Relaxed structures: Mg4As2S

In Mg4As2S, every Mg atom was replaced by Ca, Zn or Cd. Each began in the structure of Mg4As2S, and the atoms and the lattice relaxed within its symmetry.

Mg4As2S (P3m1), relaxed in PBEsol:
{"group": "P3m1", "cell": {"a": 4.376, "c": 11.311}, "sites": [["As", "1b", "1/3", "2/3", 0.2193], ["As", "1c", "2/3", "1/3", 0.5058], ["Mg", "1b", "1/3", "2/3", 0.0072], ["Mg", "1b", "1/3", "2/3", 0.4724], ["Mg", "1c", "2/3", "1/3", 0.2692], ["Mg", "1c", "2/3", "1/3", 0.7269], ["S", "1b", "1/3", "2/3", 0.7993]]}
